Relaxed structures: Fd-3m TiW(111) [bcc (111)] on Pnma HfSi(001)

3 cells of TiW(111) on 2 of HfSi(001), with [11-2] along [010]; the film is strained by +1.9% and −3.1% in the plane and +0.8% along its normal. The learned potential PET-MAD placed the film on the substrate, for up to three pairs of terminations. DFT then relaxed up to 6 Å on each side of the interface, with the rest of the substrate held and the rest of the film rigid, and the same atoms of each slab alone.

The strained slab of Fd-3m TiW(111) [bcc (111)] alone (24 Ti and 24 W atoms), relaxed in r2SCAN+rVV10:
48
Lattice="-7.5217 0 0 -3.7609 -6.8534 0 0 0 26.88" pbc="T T F"
Ti -4.468 -5.644 6.608
Ti -8.238 -3.363 6.608
Ti -4.474 -1.066 6.608
W -6.982 -5.646 7.622
W -3.223 -3.362 7.622
W -6.983 -1.079 7.622
W -9.517 -5.655 8.305
W -5.757 -3.37 8.304
W -1.996 -1.086 8.305
Ti -4.51 -5.653 9.271
Ti -8.27 -3.369 9.271
Ti -4.509 -1.085 9.271
Ti -7.022 -5.65 10.222
Ti -3.261 -3.365 10.221
Ti -7.022 -1.081 10.221
W -9.538 -5.651 11.138
W -5.777 -3.366 11.138
W -2.016 -1.082 11.138
W -4.529 -5.657 12.058
W -8.29 -3.373 12.058
W -4.529 -1.089 12.058
Ti -7.038 -5.658 12.981
Ti -3.277 -3.373 12.981
Ti -7.038 -1.089 12.981
Ti -9.54 -5.657 13.905
Ti -5.779 -3.372 13.905
Ti -2.019 -1.088 13.905
W -4.528 -5.658 14.829
W -8.289 -3.373 14.829
W -4.528 -1.089 14.829
W -7.044 -5.658 15.738
W -3.283 -3.374 15.738
W -7.044 -1.089 15.738
Ti -9.554 -5.659 16.643
Ti -5.793 -3.374 16.643
Ti -2.033 -1.09 16.643
Ti -4.549 -5.657 17.59
Ti -8.309 -3.372 17.59
Ti -4.549 -1.088 17.59
W -7.064 -5.662 18.577
W -3.303 -3.377 18.577
W -7.064 -1.093 18.577
W -9.593 -5.667 19.279
W -5.832 -3.382 19.279
W -2.072 -1.098 19.279
Ti -4.587 -5.66 20.284
Ti -8.348 -3.376 20.284
Ti -4.587 -1.091 20.284

The interface (20 Hf, 20 Si, 24 Ti and 24 W atoms), relaxed in r2SCAN+rVV10:
88
Lattice="-7.5217 0 0 -3.7609 -6.8534 0 0 0 40.32" pbc="T T F"
Si -8.462 -6.611 6.824
Si -4.702 -6.611 6.824
Hf -6.584 -4.811 6.931
Hf -2.823 -4.811 6.931
Si -8.462 -3.104 7.853
Si -4.701 -3.104 7.853
Hf -6.583 -1.168 8.07
Hf -2.822 -1.168 8.07
Hf -8.463 -5.623 9.41
Hf -4.702 -5.623 9.41
Si -6.582 -3.691 9.431
Si -2.821 -3.691 9.431
Si -6.582 -0.283 10.623
Si -2.821 -0.283 10.623
Hf -8.462 -2.209 10.66
Hf -4.701 -2.209 10.66
Hf -6.581 -4.629 11.982
Hf -2.821 -4.629 11.982
Si -8.462 -6.559 12.054
Si -4.701 -6.559 12.054
Si -8.462 -3.133 13.21
Si -4.701 -3.133 13.21
Hf -6.582 -1.202 13.283
Hf -2.821 -1.202 13.283
Hf -8.457 -5.65 14.599
Hf -4.708 -5.649 14.592
Si -6.578 -3.712 14.661
Si -2.822 -3.719 14.665
Si -6.566 -0.294 15.82
Hf -8.459 -2.203 15.865
Hf -4.696 -2.219 15.918
Si -2.826 -0.294 15.864
Hf -6.525 -4.638 17.186
Hf -2.82 -4.614 17.191
Si -4.672 -6.572 17.267
Si -8.476 -6.537 17.332
Si -8.438 -3.174 18.355
Hf -6.576 -1.297 18.461
Si -4.639 -3.2 18.555
Hf -2.83 -1.049 18.66
Ti -4.451 -5.514 19.61
Ti -9.026 -6.071 20.016
Ti -6.874 -4.253 20.151
Ti -2.283 -3.408 20.388
Ti -4.803 -2.397 20.942
Ti -0.663 -0.827 20.937
W -3.281 -0.396 21.724
W -3.433 -5.03 22.047
W -7.189 -2.737 22.181
W -5.89 -5.014 22.722
W -5.835 -0.402 22.759
W -2.219 -2.569 22.904
Ti -8.417 -4.961 23.309
Ti -4.667 -2.662 23.734
Ti -0.863 -0.363 23.696
Ti -3.33 -4.952 24.637
Ti -3.41 -0.319 24.583
Ti -7.164 -2.687 24.69
W -5.9 -4.941 25.544
W -2.139 -2.657 25.544
W -5.9 -0.372 25.544
W -8.408 -4.941 26.462
W -4.647 -2.657 26.462
W -0.887 -0.372 26.462
Ti -3.395 -4.941 27.385
Ti -7.156 -2.657 27.385
Ti -3.395 -0.372 27.385
Ti -5.897 -4.94 28.309
Ti -2.137 -2.656 28.309
Ti -5.897 -0.371 28.309
W -8.419 -4.942 29.222
W -4.658 -2.657 29.222
W -0.897 -0.373 29.222
W -3.409 -4.943 30.132
W -7.17 -2.659 30.132
W -3.409 -0.374 30.132
Ti -5.918 -4.942 31.033
Ti -2.158 -2.658 31.033
Ti -5.918 -0.374 31.033
Ti -8.428 -4.945 32.111
Ti -4.667 -2.661 32.111
Ti -0.906 -0.376 32.111
W -3.417 -4.949 32.811
W -7.178 -2.665 32.811
W -3.417 -0.38 32.811
W -5.928 -4.948 33.525
W -2.167 -2.664 33.525
W -5.928 -0.379 33.525

The strained slab of Fd-3m TiW(111) [bcc (111)] alone (24 Ti and 24 W atoms), relaxed in r2SCAN+rVV10:
48
Lattice="-7.5217 0 0 -3.7609 -6.8534 0 0 0 26.88" pbc="T T F"
Ti -5.591 -4.45 6.724
Ti -1.842 -3.095 6.726
Ti -6.32 -0.332 6.76
Ti -8.218 -5.124 7.638
Ti -4.465 -2.432 7.636
Ti -1.125 -0.344 7.59
W -3.368 -4.927 8.364
W -7.13 -2.618 8.364
W -3.374 -0.347 8.7
W -5.861 -4.894 9.374
W -2.101 -2.652 9.376
W -5.896 -0.352 9.381
Ti -8.395 -4.903 10.325
Ti -4.632 -2.651 10.325
Ti -0.851 -0.345 10.324
Ti -3.364 -4.911 11.188
Ti -7.125 -2.623 11.187
Ti -3.36 -0.344 11.282
W -5.866 -4.908 12.151
W -2.105 -2.624 12.151
W -5.866 -0.34 12.151
W -8.374 -4.908 13.069
W -4.613 -2.624 13.069
W -0.853 -0.339 13.069
Ti -3.361 -4.909 13.992
Ti -7.122 -2.624 13.992
Ti -3.361 -0.34 13.992
Ti -5.864 -4.908 14.916
Ti -2.103 -2.623 14.916
Ti -5.863 -0.339 14.916
W -8.385 -4.909 15.829
W -4.624 -2.625 15.829
W -0.863 -0.34 15.829
W -3.375 -4.911 16.738
W -7.136 -2.626 16.738
W -3.375 -0.342 16.738
Ti -5.884 -4.91 17.64
Ti -2.124 -2.625 17.64
Ti -5.884 -0.341 17.64
Ti -8.394 -4.912 18.718
Ti -4.633 -2.628 18.718
Ti -0.872 -0.344 18.718
W -3.383 -4.916 19.418
W -7.144 -2.632 19.418
W -3.383 -0.347 19.418
W -5.894 -4.915 20.132
W -2.133 -2.631 20.132
W -5.894 -0.346 20.132

The interface (20 Hf, 20 Si, 24 Ti and 24 W atoms), relaxed in r2SCAN+rVV10:
88
Lattice="-7.5217 0 0 -3.7609 -6.8534 0 0 0 40.32" pbc="T T F"
Si -8.462 -6.611 6.817
Si -4.702 -6.611 6.817
Hf -6.584 -4.811 6.924
Hf -2.823 -4.811 6.924
Si -8.462 -3.104 7.846
Si -4.701 -3.104 7.846
Hf -6.583 -1.168 8.063
Hf -2.822 -1.168 8.063
Hf -8.463 -5.623 9.403
Hf -4.702 -5.623 9.403
Si -6.582 -3.691 9.424
Si -2.821 -3.691 9.424
Si -6.582 -0.283 10.616
Si -2.821 -0.283 10.616
Hf -8.462 -2.209 10.653
Hf -4.701 -2.209 10.653
Si -8.462 -6.559 12.047
Si -4.701 -6.559 12.047
Hf -6.581 -4.629 11.975
Hf -2.821 -4.629 11.975
Si -8.462 -3.133 13.203
Si -4.701 -3.133 13.203
Hf -6.582 -1.202 13.276
Hf -2.821 -1.202 13.276
Hf -8.449 -5.63 14.58
Hf -4.712 -5.641 14.6
Si -6.577 -3.715 14.692
Si -2.822 -3.729 14.677
Hf -8.461 -2.087 15.712
Si -6.518 -0.246 15.805
Hf -4.686 -2.244 15.928
Si -2.871 -0.259 15.881
Si -4.678 -6.536 17.257
Hf -6.551 -4.68 17.291
Hf -2.857 -4.661 17.269
Si -8.448 -6.575 17.509
Si -8.469 -3.156 17.96
Hf -6.67 -1.331 18.316
Hf -2.628 -1.231 18.567
Si -4.737 -3.237 18.667
W -4.716 -5.706 19.745
W -8.429 -3.384 20.275
W -4.815 -1.087 20.285
W -7.18 -5.708 20.769
W -3.424 -3.413 20.845
W -7.362 -1.057 20.975
Ti -5.957 -3.434 21.494
Ti -9.741 -5.674 21.597
Ti -2.292 -1.076 21.698
Ti -4.744 -5.651 22.648
Ti -8.475 -3.399 22.782
Ti -4.771 -1.129 22.777
W -7.241 -5.684 23.585
W -3.501 -3.417 23.59
W -7.281 -1.081 23.619
W -9.769 -5.685 24.487
W -5.999 -3.424 24.482
W -2.254 -1.101 24.498
Ti -4.754 -5.688 25.435
Ti -8.514 -3.404 25.435
Ti -4.754 -1.12 25.435
Ti -7.256 -5.688 26.359
Ti -3.495 -3.403 26.359
Ti -7.256 -1.119 26.359
W -9.765 -5.688 27.283
W -6.005 -3.404 27.283
W -2.244 -1.119 27.283
W -4.752 -5.688 28.201
W -8.513 -3.404 28.201
W -4.752 -1.119 28.201
Ti -7.268 -5.688 29.1
Ti -3.507 -3.404 29.1
Ti -7.267 -1.119 29.1
Ti -9.777 -5.688 30.021
Ti -6.016 -3.404 30.021
Ti -2.255 -1.119 30.021
W -4.787 -5.689 30.978
W -8.548 -3.404 30.978
W -4.787 -1.12 30.978
W -7.299 -5.691 31.934
W -3.539 -3.406 31.934
W -7.299 -1.122 31.934
Ti -9.845 -5.692 32.685
Ti -6.084 -3.408 32.685
Ti -2.324 -1.123 32.685
Ti -4.892 -5.688 33.581
Ti -8.653 -3.404 33.581
Ti -4.892 -1.12 33.581

The strained slab of Fd-3m TiW(111) [bcc (111)] alone (24 Ti and 24 W atoms), relaxed in r2SCAN+rVV10:
48
Lattice="-7.5217 0 0 -3.7609 -6.8534 0 0 0 26.88" pbc="T T F"
W -4.709 -5.69 6.789
W -8.47 -3.406 6.789
W -4.709 -1.121 6.789
W -7.214 -5.683 7.506
W -3.454 -3.399 7.506
W -7.214 -1.114 7.506
Ti -9.716 -5.678 8.19
Ti -5.955 -3.394 8.19
Ti -2.194 -1.109 8.19
Ti -4.715 -5.676 9.264
Ti -8.476 -3.391 9.264
Ti -4.715 -1.107 9.264
W -7.234 -5.67 10.165
W -3.473 -3.385 10.165
W -7.234 -1.101 10.165
W -9.746 -5.678 11.044
W -5.985 -3.394 11.044
W -2.224 -1.109 11.044
Ti -4.737 -5.676 11.975
Ti -8.498 -3.392 11.975
Ti -4.737 -1.107 11.975
Ti -7.24 -5.675 12.899
Ti -3.479 -3.391 12.899
Ti -7.24 -1.106 12.899
W -9.749 -5.676 13.824
W -5.989 -3.392 13.824
W -2.228 -1.107 13.824
W -4.736 -5.676 14.742
W -8.497 -3.392 14.742
W -4.736 -1.107 14.742
Ti -7.251 -5.676 15.64
Ti -3.49 -3.392 15.64
Ti -7.251 -1.107 15.64
Ti -9.761 -5.676 16.561
Ti -6 -3.392 16.561
Ti -2.239 -1.107 16.561
W -4.771 -5.676 17.518
W -8.532 -3.392 17.518
W -4.771 -1.108 17.518
W -7.283 -5.678 18.474
W -3.522 -3.394 18.474
W -7.283 -1.109 18.474
Ti -9.829 -5.68 19.225
Ti -6.068 -3.395 19.225
Ti -2.307 -1.111 19.225
Ti -4.876 -5.676 20.121
Ti -8.637 -3.392 20.121
Ti -4.876 -1.107 20.121
